Relaxed structures: Fm-3m Ag(100) on P-1 Nb2Se9(001)

8 cells of Ag(100) on 1 of Nb2Se9(001), with [010] along [100]; the film is strained by +3.8% and −0.7% in the plane and −2.0% along its normal. The learned potential PET-MAD placed the film on the substrate, for up to three pairs of terminations. DFT then relaxed up to 6 Å on each side of the interface, with the rest of the substrate held and the rest of the film rigid, and the same atoms of each slab alone.

The interface (Ag48Nb12Se54), relaxed in r2SCAN+rVV10:
114
Lattice="8.2038 0 0 -0.3284 8.3788 0 0 0 51.2" pbc="T T F"
Se 6.632 2.851 6.735
Se 4.675 4.086 6.689
Se 4.175 0.456 8.614
Nb 5.068 2.656 8.733
Se 1.272 1.839 8.769
Se 2.613 3.654 9.448
Se 7.257 2.112 10.01
Nb 2.874 1.456 10.927
Se 1.624 7.335 10.94
Se 5.158 2.912 11.282
Se 3.614 7.69 12.081
Se 0.768 2.373 12.212
Se 7.099 7.564 12.859
Nb 1.726 0.139 13.275
Se 2.809 2.484 13.4
Se 6.255 0.404 14.503
Se 5.1 5.219 14.725
Se 1.556 6.188 14.695
Se 7.135 4.107 14.814
Nb 7.185 6.673 15.457
Se 0.462 0.718 15.581
Se 2.603 8.114 15.601
Se 4.873 2.207 17.017
Se 2.404 3.19 16.997
Nb 6.026 4.631 17.141
Se 6.077 7.197 17.784
Se 3.451 5.116 17.903
Se -0.092 6.084 17.874
Se 7.284 2.521 18.096
Se 2.609 0.326 19.261
Nb 3.589 2.774 19.315
Se 6.09 3.762 19.735
Se 4.573 0.605 20.475
Se 1.398 3.684 20.458
Se 8.084 0.526 21.198
Nb 2.382 1.514 21.618
Se 3.361 3.963 21.672
Se 6.89 1.768 22.837
Se 2.191 7.551 23.03
Se 7.77 5.47 23.149
Se 5.734 6.583 23.059
Nb 7.82 8.036 23.792
Se 3.567 1.099 23.936
Se 1.097 2.082 23.916
Se 3.039 4.553 25.332
Se 5.508 3.57 25.352
Nb 6.661 5.995 25.476
Se 7.04 0.181 26.119
Se 4.086 6.48 26.238
Se 0.543 7.448 26.208
Se 7.919 3.884 26.43
Se 3.282 1.704 27.415
Nb 4.245 4.112 27.642
Se 6.731 5.132 28.069
Se 5.315 1.883 28.686
Se 2.026 4.894 28.895
Se 0.771 1.498 29.264
Nb 3.128 2.673 29.855
Se 4.006 5.13 30.103
Se 7.208 2.381 30.656
Se 3.367 0.331 31.013
Nb 0.768 0.614 31.666
Se 4.63 2.205 32.016
Se 6.547 7.753 32.38
Se 1.452 2.614 32.901
Se 1.588 6.823 32.925
Ag 5.837 0.575 34.505
Ag 3.687 6.781 34.546
Ag 1.897 0.53 34.61
Ag 3.816 2.685 34.552
Ag 7.667 2.735 34.577
Ag 5.683 4.752 34.596
Ag 7.64 6.753 34.576
Ag 1.583 4.752 34.67
Ag 7.921 0.572 36.548
Ag 3.879 0.546 36.572
Ag 1.717 2.631 36.571
Ag 5.793 2.632 36.579
Ag 3.67 4.746 36.579
Ag 7.753 4.747 36.612
Ag 1.535 6.855 36.601
Ag 5.635 6.862 36.572
Ag 1.791 0.558 38.524
Ag 3.756 2.654 38.544
Ag 7.859 2.656 38.536
Ag 1.626 4.747 38.542
Ag 5.717 4.751 38.548
Ag 7.692 6.845 38.537
Ag 5.898 0.554 38.557
Ag 3.594 6.835 38.555
Ag 3.84 0.558 40.525
Ag 7.941 0.558 40.525
Ag 1.707 2.652 40.525
Ag 5.808 2.652 40.525
Ag 3.675 4.747 40.525
Ag 7.777 4.747 40.525
Ag 1.542 6.842 40.525
Ag 5.644 6.842 40.525
Ag 1.785 0.555 42.532
Ag 5.887 0.555 42.532
Ag 3.754 2.649 42.532
Ag 7.856 2.649 42.532
Ag 1.621 4.744 42.532
Ag 5.723 4.744 42.532
Ag 3.589 6.839 42.532
Ag 7.691 6.839 42.532
Ag 3.835 0.556 44.491
Ag 7.937 0.556 44.491
Ag 1.702 2.651 44.491
Ag 5.804 2.651 44.491
Ag 3.671 4.746 44.491
Ag 7.773 4.746 44.491
Ag 1.538 6.84 44.491
Ag 5.639 6.84 44.491

The strained slab of Fm-3m Ag(100) alone (Ag48), relaxed in r2SCAN+rVV10:
48
Lattice="8.2038 0 0 -0.3284 8.3788 0 0 0 23.04" pbc="T T F"
Ag 1.818 0.573 6.579
Ag 5.92 0.573 6.579
Ag 3.787 2.668 6.579
Ag 7.888 2.668 6.579
Ag 1.654 4.763 6.579
Ag 5.755 4.763 6.579
Ag 3.622 6.857 6.579
Ag 7.724 6.857 6.579
Ag 3.869 0.573 8.539
Ag 7.971 0.573 8.539
Ag 1.736 2.668 8.539
Ag 5.838 2.668 8.539
Ag 3.705 4.763 8.539
Ag 7.807 4.763 8.539
Ag 1.572 6.857 8.539
Ag 5.674 6.857 8.539
Ag 1.819 0.573 10.513
Ag 5.921 0.573 10.513
Ag 3.788 2.668 10.513
Ag 7.89 2.668 10.513
Ag 1.655 4.763 10.513
Ag 5.757 4.763 10.513
Ag 3.624 6.857 10.513
Ag 7.725 6.857 10.513
Ag 3.871 0.573 12.518
Ag 7.973 0.573 12.518
Ag 1.738 2.668 12.518
Ag 5.84 2.668 12.518
Ag 3.707 4.763 12.518
Ag 7.809 4.763 12.518
Ag 1.574 6.857 12.518
Ag 5.676 6.857 12.518
Ag 1.816 0.57 14.524
Ag 5.918 0.57 14.524
Ag 3.785 2.665 14.524
Ag 7.887 2.665 14.524
Ag 1.652 4.76 14.524
Ag 5.754 4.76 14.524
Ag 3.621 6.854 14.524
Ag 7.723 6.854 14.524
Ag 3.866 0.572 16.483
Ag 7.968 0.572 16.483
Ag 1.733 2.667 16.483
Ag 5.835 2.667 16.483
Ag 3.702 4.761 16.483
Ag 7.804 4.761 16.483
Ag 1.569 6.856 16.483
Ag 5.671 6.856 16.483
